Relaxed surfaces of Co21In2B6 (Fm-3m)

Miller indices refer to the conventional cell with roughly a = 10.6 Å. A slab's termination, or an adsorbate's site, needn't be the most stable one. Unless it was free, the lattice is the bulk crystal's, which may come from another functional.

A (111) slab (12 B, 42 Co and 4 In atoms, net moment 60.9 μB), relaxed in r2SCAN with the first 23 atoms held:
58
Lattice="7.4517 0 0 -3.7259 6.4534 0 0 0 25.5168" pbc="T T F"
Co 2.052 1.185 10.896
Co 5.4 1.185 10.896
Co 3.726 4.084 10.896
Co 0 2.833 11.176
Co -1.272 5.037 11.176
Co 1.272 5.037 11.176
B 3.726 0.172 11.611
B 2.012 3.141 11.611
B 5.44 3.141 11.611
In 0 0 11.733
Co 3.726 2.151 12.262
Co 2.453 0.053 13.254
Co 4.998 0.053 13.254
Co 1.272 2.098 13.254
Co 6.179 2.098 13.254
Co 0 4.302 13.254
Co 2.545 4.302 13.254
Co 4.907 4.302 13.254
Co 0 0 14.246
In 3.726 2.151 14.775
B 0 1.979 14.897
B -2.012 5.464 14.897
B 2.012 5.464 14.897
In 0 4.302 6.558
Co 2.458 0.03 7.298
Co 4.993 0.03 7.298
Co 1.256 2.114 7.298
Co 6.196 2.114 7.298
Co 2.523 4.309 7.298
Co 4.929 4.309 7.298
Co 0 0 7.352
Co 3.726 2.151 8.08
B 2.055 1.186 8.902
B 5.397 1.186 8.902
B 3.726 4.081 8.902
Co 0 1.454 9.299
Co -2.467 5.727 9.299
Co 2.467 5.727 9.299
Co -1.843 3.238 9.464
Co 1.843 3.238 9.464
Co 0 6.431 9.464
Co -1.281 3.563 15.339
Co 1.281 3.563 15.339
Co 0 5.781 15.339
Co 1.687 0.974 15.568
Co 5.764 0.974 15.568
Co 3.726 4.505 15.568
Co 0 1.92 16.999
Co -2.063 5.493 16.999
Co 2.063 5.493 16.999
Co 3.726 0.678 17.248
Co 2.45 2.887 17.248
Co 5.001 2.887 17.248
B 1.719 0.993 17.575
B 5.733 0.993 17.575
B 3.726 4.468 17.575
In 0 4.302 17.846
Co 0 0 18.304

A (100) slab (12 B, 42 Co and 4 In atoms, net moment 61.7 μB), relaxed in r2SCAN:
58
Lattice="7.4517 0 0 0 7.4517 0 0 0 24.8783" pbc="T T F"
In 3.726 0 7.075
B 3.726 3.726 7.735
Co 1.262 1.245 8.119
Co 6.19 1.245 8.119
Co 1.262 6.207 8.119
Co 6.19 6.207 8.119
Co 3.726 2.044 8.563
Co 1.865 3.726 8.566
Co 5.587 3.726 8.566
Co 3.726 5.408 8.563
Co 0 0 9.751
Co 2.515 0 9.8
Co 4.937 0 9.8
B 2.095 2.055 9.836
B 5.356 2.055 9.836
Co 0 2.524 9.757
Co 0 4.928 9.757
B 2.095 5.397 9.836
B 5.356 5.397 9.836
Co 3.726 2.023 10.996
Co 2.025 3.726 10.973
Co 5.426 3.726 10.973
Co 3.726 5.429 10.996
Co 1.246 1.259 11.603
Co 6.206 1.259 11.603
Co 1.246 6.193 11.603
Co 6.206 6.193 11.603
B 3.726 3.726 12.121
In 3.726 0 12.45
In 0 3.726 12.428
B 0 0 12.757
Co 2.48 2.467 13.275
Co 4.972 2.467 13.275
Co 2.48 4.985 13.275
Co 4.972 4.985 13.275
Co 1.701 0 13.906
Co 5.751 0 13.906
Co 0 1.703 13.883
Co 0 5.749 13.883
B 1.631 1.671 15.042
B 5.821 1.671 15.042
B 1.631 5.781 15.042
B 5.821 5.781 15.042
Co 3.726 1.202 15.121
Co 1.211 3.726 15.078
Co 3.726 3.726 15.128
Co 6.241 3.726 15.078
Co 3.726 6.25 15.121
Co 1.861 0 16.312
Co 5.591 0 16.312
Co 0 1.682 16.315
Co 0 5.77 16.315
Co 2.464 2.481 16.759
Co 4.988 2.481 16.759
Co 2.464 4.97 16.759
Co 4.988 4.97 16.759
B 0 0 17.143
In 0 3.726 17.803

A (110) slab (18 B, 63 Co and 6 In atoms, net moment 92.3 μB), relaxed in r2SCAN:
87
Lattice="7.4517 0 0 0 10.5383 0 0 0 25.2192" pbc="T T F"
Co 0 4.03 7.274
Co 0 6.508 7.274
B 1.573 5.269 7.406
B 5.879 5.269 7.406
Co 1.164 1.75 7.823
Co 6.288 1.75 7.823
Co 3.726 5.269 7.818
Co 1.164 8.788 7.823
Co 6.288 8.788 7.823
In 3.726 2.363 8.214
In 3.726 8.175 8.214
Co 2.514 0 8.875
Co 4.938 0 8.875
Co 1.834 3.996 8.87
Co 5.618 3.996 8.87
Co 1.834 6.542 8.87
Co 5.618 6.542 8.87
Co 0 0 8.973
B 0 2.948 8.964
B 0 7.59 8.964
Co 1.282 1.805 10.196
Co 6.169 1.805 10.196
Co 3.726 5.269 10.17
Co 1.282 8.733 10.196
Co 6.169 8.733 10.196
B 1.637 5.269 10.501
B 5.815 5.269 10.501
Co 0 4.08 10.559
Co 0 6.459 10.559
Co 3.726 1.26 10.779
Co 3.726 9.278 10.779
B 2.022 0 10.905
B 5.429 0 10.905
Co 0 0 11.448
Co 2.483 3.49 11.351
Co 4.969 3.49 11.351
Co 2.483 7.049 11.351
Co 4.969 7.049 11.351
Co 2.102 1.177 12.61
Co 5.35 1.177 12.61
B 3.726 2.351 12.61
In 0 2.613 12.61
Co 1.227 5.269 12.61
Co 3.726 5.269 12.61
Co 6.225 5.269 12.61
In 0 7.926 12.61
B 3.726 8.187 12.61
Co 2.102 9.361 12.61
Co 5.35 9.361 12.61
Co 0 0 13.771
Co 2.483 3.49 13.868
Co 4.969 3.49 13.868
Co 2.483 7.049 13.868
Co 4.969 7.049 13.868
B 2.022 0 14.315
B 5.429 0 14.315
Co 3.726 1.26 14.44
Co 3.726 9.278 14.44
Co 0 4.08 14.66
B 1.637 5.269 14.718
B 5.815 5.269 14.718
Co 0 6.459 14.66
Co 1.282 1.805 15.023
Co 6.169 1.805 15.023
Co 3.726 5.269 15.049
Co 1.282 8.733 15.023
Co 6.169 8.733 15.023
Co 0 0 16.246
Co 2.514 0 16.344
Co 4.938 0 16.344
B 0 2.948 16.255
Co 1.834 3.996 16.35
Co 5.618 3.996 16.35
Co 1.834 6.542 16.35
Co 5.618 6.542 16.35
B 0 7.59 16.255
In 3.726 2.363 17.006
In 3.726 8.175 17.006
Co 1.164 1.75 17.396
Co 6.288 1.75 17.396
Co 3.726 5.269 17.401
Co 1.164 8.788 17.396
Co 6.288 8.788 17.396
B 1.573 5.269 17.813
B 5.879 5.269 17.813
Co 0 4.03 17.946
Co 0 6.508 17.946
